Relaxed structures: Pnma BaI2(100) on Cm AlGa3N4(010) [wurtzite (11-20)]

1 cell of BaI2(100) on 1 of AlGa3N4(010), with [010] along [001]; the film is strained by +3.6% and −3.9% in the plane and +0.4% along its normal. The learned potential PET-MAD placed the film on the substrate, for up to three pairs of terminations. DFT then relaxed up to 6 Å on each side of the interface, with the rest of the substrate held and the rest of the film rigid, and the same atoms of each slab alone.

The interface (12 Al, 10 Ba, 36 Ga, 20 I and 48 N atoms), relaxed in r2SCAN+rVV10:
126
Lattice="5.4754 0 0 0.0009 10.2742 0 0 0 53.76" pbc="T T F"
N 0.877 0.645 6.728
N 2.756 3.216 6.836
N 0.904 5.853 6.771
N 2.712 8.364 6.784
Ga 1.083 2.449 6.993
Ga 2.538 5.029 6.978
Al 1.093 7.612 7.011
Ga 2.558 10.172 6.981
Ga 5.45 0.002 8.297
N 3.646 0.691 8.337
Al 3.665 2.589 8.329
N 5.436 3.203 8.347
Ga 5.462 5.155 8.297
N 3.65 5.781 8.339
Ga 3.67 7.72 8.308
N 0.036 8.324 8.362
N 0.9 0.633 9.917
N 2.783 3.173 9.936
Ga 2.731 5.136 9.948
N 0.909 5.814 9.922
N 2.714 8.336 9.93
Ga 2.737 0.014 9.954
Ga 0.919 2.582 9.954
Al 0.922 7.716 9.954
N 3.658 0.689 11.511
Al 3.653 2.587 11.511
N 5.441 3.205 11.511
Ga 0.01 5.158 11.511
N 3.652 5.774 11.511
Ga 3.652 7.718 11.511
N 0.042 8.312 11.511
Ga 0.001 10.273 11.511
Ga 2.747 0.021 13.092
N 0.914 0.637 13.092
Ga 0.914 2.581 13.092
N 2.779 3.175 13.092
Ga 2.738 5.136 13.092
N 0.921 5.827 13.092
Al 0.916 7.724 13.092
N 2.704 8.342 13.092
N 3.658 0.689 14.672
Al 3.653 2.587 14.672
N 5.441 3.205 14.672
Ga 0.01 5.158 14.672
N 3.652 5.774 14.672
Ga 3.652 7.718 14.672
N 0.042 8.312 14.672
Ga 0.001 10.273 14.672
Ga 2.747 0.021 16.253
N 0.914 0.637 16.253
Ga 0.914 2.581 16.253
N 2.779 3.175 16.253
Ga 2.738 5.136 16.253
N 0.921 5.827 16.253
Al 0.916 7.724 16.253
N 2.704 8.342 16.253
N 3.658 0.689 17.834
Al 3.653 2.587 17.834
N 5.441 3.205 17.834
Ga 0.01 5.158 17.834
N 3.652 5.774 17.834
Ga 3.652 7.718 17.834
N 0.042 8.312 17.834
Ga 0.001 10.273 17.834
Ga 2.755 0.019 19.409
N 0.93 0.647 19.394
Ga 0.915 2.589 19.416
N 2.776 3.185 19.414
Ga 2.74 5.141 19.433
N 0.917 5.824 19.42
Al 0.919 7.725 19.405
N 2.707 8.34 19.409
Ga 0.013 0.011 20.949
N 3.672 0.689 20.971
Al 3.648 2.593 20.991
N 5.443 3.204 20.994
Ga 5.465 5.146 20.976
N 3.628 5.772 21.05
Ga 3.654 7.72 20.986
N 0.038 8.321 20.963
N 0.978 0.669 22.538
Ga 2.776 0.017 22.584
Ga 0.905 2.608 22.632
N 2.753 3.205 22.583
N 0.884 5.833 22.594
Al 0.903 7.724 22.566
N 2.679 8.341 22.556
Ga 2.69 5.153 22.678
Ga 5.359 10.126 23.836
Ga 5.236 5.086 23.944
N 3.774 0.725 24.047
Al 3.76 2.514 24.008
N 5.457 8.312 24.045
N 5.4 3.279 24.137
Ga 3.7 7.687 24.059
N 3.547 5.817 24.342
I 2.516 8.956 26.203
I 2.419 2.594 26.445
Ba 2.747 5.786 27.287
Ba 5.123 0.566 27.513
I 5.385 7.483 28.462
I 5.259 3.484 29.439
I 2.531 0.045 29.978
I 2.577 6.22 30.952
Ba 2.576 2.968 31.906
Ba 5.313 8.105 31.942
I 5.314 1.081 32.896
I 5.315 5.171 33.922
I 2.575 8.64 34.389
I 2.573 2.458 35.422
Ba 5.311 0.573 36.41
Ba 2.576 5.71 36.372
I 5.312 7.595 37.361
I 5.311 3.506 38.397
I 2.575 0.037 38.857
I 2.577 6.22 39.886
Ba 2.576 2.968 40.841
Ba 5.313 8.105 40.877
I 5.314 1.081 41.831
I 5.311 5.235 42.911
I 2.575 8.62 43.47
I 2.57 2.399 44.345
Ba 5.308 0.558 45.218
Ba 2.568 5.656 45.528
I 5.308 7.741 46.737
I 5.311 3.682 47.005

The strained slab of Pnma BaI2(100) alone (10 Ba and 20 I atoms), relaxed in r2SCAN+rVV10:
30
Lattice="5.4754 0 0 0.0009 10.2742 0 0 0 34.56" pbc="T T F"
I 2.596 8.813 6.672
I 2.598 2.649 6.967
Ba 5.335 0.538 8.135
Ba 2.595 5.732 8.452
I 5.333 7.56 9.332
I 5.335 3.502 10.221
I 2.596 0.102 10.775
I 2.598 6.24 11.842
Ba 2.597 2.988 12.796
Ba 5.334 8.125 12.832
I 5.335 1.102 13.786
I 5.336 5.191 14.812
I 2.596 8.66 15.278
I 2.594 2.479 16.311
Ba 5.333 0.593 17.3
Ba 2.597 5.73 17.261
I 5.334 7.615 18.25
I 5.332 3.526 19.286
I 2.596 0.057 19.747
I 2.598 6.24 20.776
Ba 2.597 2.988 21.73
Ba 5.334 8.125 21.766
I 5.335 1.102 22.72
I 5.332 5.255 23.8
I 2.596 8.64 24.36
I 2.591 2.419 25.234
Ba 5.329 0.578 26.107
Ba 2.589 5.676 26.417
I 5.329 7.761 27.627
I 5.332 3.702 27.894

The interface (12 Al, 10 Ba, 36 Ga, 20 I and 48 N atoms), relaxed in r2SCAN+rVV10:
126
Lattice="5.4754 0 0 0.0009 10.2742 0 0 0 56" pbc="T T F"
N 0.877 0.645 7.302
N 0.904 5.853 7.344
N 2.756 3.216 7.41
N 2.712 8.364 7.358
Ga 1.083 2.449 7.567
Ga 2.538 5.029 7.551
Al 1.093 7.612 7.585
Ga 2.558 10.172 7.554
Ga 5.45 0.002 8.871
N 3.646 0.691 8.911
Al 3.665 2.589 8.903
N 5.436 3.203 8.921
Ga 5.462 5.155 8.871
N 3.65 5.781 8.913
Ga 3.67 7.72 8.882
N 0.036 8.324 8.936
Ga 2.737 0.014 10.528
N 0.9 0.633 10.491
Ga 0.919 2.582 10.528
N 2.783 3.173 10.509
Ga 2.731 5.136 10.522
N 0.909 5.814 10.496
Al 0.922 7.716 10.528
N 2.714 8.336 10.504
N 3.658 0.689 12.085
Al 3.653 2.587 12.085
N 5.441 3.205 12.085
Ga 0.01 5.158 12.085
N 3.652 5.774 12.085
Ga 3.652 7.718 12.085
N 0.042 8.312 12.085
Ga 0.001 10.273 12.085
Ga 2.747 0.021 13.665
N 0.914 0.637 13.665
Ga 0.914 2.581 13.665
N 2.779 3.175 13.665
Ga 2.738 5.136 13.665
N 0.921 5.827 13.665
Al 0.916 7.724 13.665
N 2.704 8.342 13.665
N 3.658 0.689 15.246
Al 3.653 2.587 15.246
N 5.441 3.205 15.246
Ga 0.01 5.158 15.246
N 3.652 5.774 15.246
Ga 3.652 7.718 15.246
N 0.042 8.312 15.246
Ga 0.001 10.273 15.246
Ga 2.747 0.021 16.827
N 0.914 0.637 16.827
Ga 0.914 2.581 16.827
N 2.779 3.175 16.827
Ga 2.738 5.136 16.827
N 0.921 5.827 16.827
Al 0.916 7.724 16.827
N 2.704 8.342 16.827
N 3.658 0.689 18.408
Al 3.653 2.587 18.408
N 5.441 3.205 18.408
Ga 0.01 5.158 18.408
N 3.652 5.774 18.408
Ga 3.652 7.718 18.408
N 0.042 8.312 18.408
Ga 0.001 10.273 18.408
Ga 2.749 0.027 19.989
N 0.919 0.643 19.98
Ga 0.914 2.588 19.993
N 2.776 3.178 19.984
Ga 2.738 5.134 19.993
N 0.919 5.823 19.993
Al 0.918 7.722 19.985
N 2.705 8.348 19.978
Ga 0.001 0.002 21.544
Ga 3.66 7.715 21.534
N 3.658 0.685 21.564
Al 3.659 2.589 21.56
N 5.451 3.206 21.569
Ga 5.473 5.154 21.566
N 3.636 5.772 21.578
N 0.048 8.312 21.559
N 0.93 0.661 23.139
N 2.777 3.184 23.146
N 2.7 8.359 23.127
Ga 2.741 0.032 23.186
Ga 0.925 2.6 23.197
Ga 2.713 5.137 23.204
N 0.905 5.825 23.181
Al 0.936 7.723 23.17
Ga 3.831 7.611 24.466
Ga 5.297 10.181 24.485
Al 3.774 2.497 24.591
Ga 5.315 5.044 24.592
N 3.656 0.695 24.726
N 5.445 3.211 24.729
N 3.619 5.82 24.744
N 0.034 8.368 24.669
I 2.799 3.314 26.983
I 0.252 5.98 27.539
Ba 0.071 2.513 28.7
Ba 2.983 7.191 28.959
I 2.881 0.236 29.506
I 2.944 4.327 30.851
I 0.205 7.877 31.298
I 0.191 1.649 32.216
Ba 0.191 4.901 33.17
Ba 2.928 10.038 33.206
I 2.929 6.787 34.16
I 2.929 2.698 35.186
I 0.19 9.503 35.653
I 0.188 5.41 36.685
Ba 0.19 2.159 37.636
Ba 2.927 7.296 37.674
I 2.926 0.274 38.625
I 2.926 4.363 39.661
I 0.19 7.832 40.121
I 0.191 1.649 41.15
Ba 0.191 4.901 42.105
Ba 2.928 10.038 42.141
I 2.929 6.787 43.094
I 2.93 2.727 43.997
I 0.191 9.431 44.501
I 0.189 5.381 45.766
Ba 0.191 2.051 46.269
Ba 2.926 7.734 46.675
I 2.93 0.895 47.893
I 0.19 8.087 48.671

The strained slab of Pnma BaI2(100) alone (10 Ba and 20 I atoms), relaxed in r2SCAN+rVV10:
30
Lattice="5.4754 0 0 0.0009 10.2742 0 0 0 35.84" pbc="T T F"
I 2.954 2.948 6.902
I 0.215 6.019 7.707
Ba 0.215 2.608 8.895
Ba 2.951 7.182 9.306
I 2.945 0.238 9.817
I 2.942 4.288 11.079
I 0.208 7.865 11.594
I 0.203 1.642 12.483
Ba 0.203 4.894 13.438
Ba 2.94 10.031 13.473
I 2.942 6.78 14.427
I 2.941 2.691 15.453
I 0.202 9.496 15.92
I 0.2 5.403 16.953
Ba 0.202 2.151 17.903
Ba 2.939 7.289 17.942
I 2.939 0.267 18.892
I 2.938 4.356 19.928
I 0.202 7.825 20.388
I 0.203 1.642 21.418
Ba 0.203 4.894 22.372
Ba 2.94 10.031 22.408
I 2.942 6.78 23.361
I 2.943 2.72 24.264
I 0.203 9.424 24.768
I 0.202 5.374 26.033
Ba 0.203 2.044 26.536
Ba 2.938 7.726 26.942
I 2.942 0.888 28.16
I 0.202 8.08 28.938
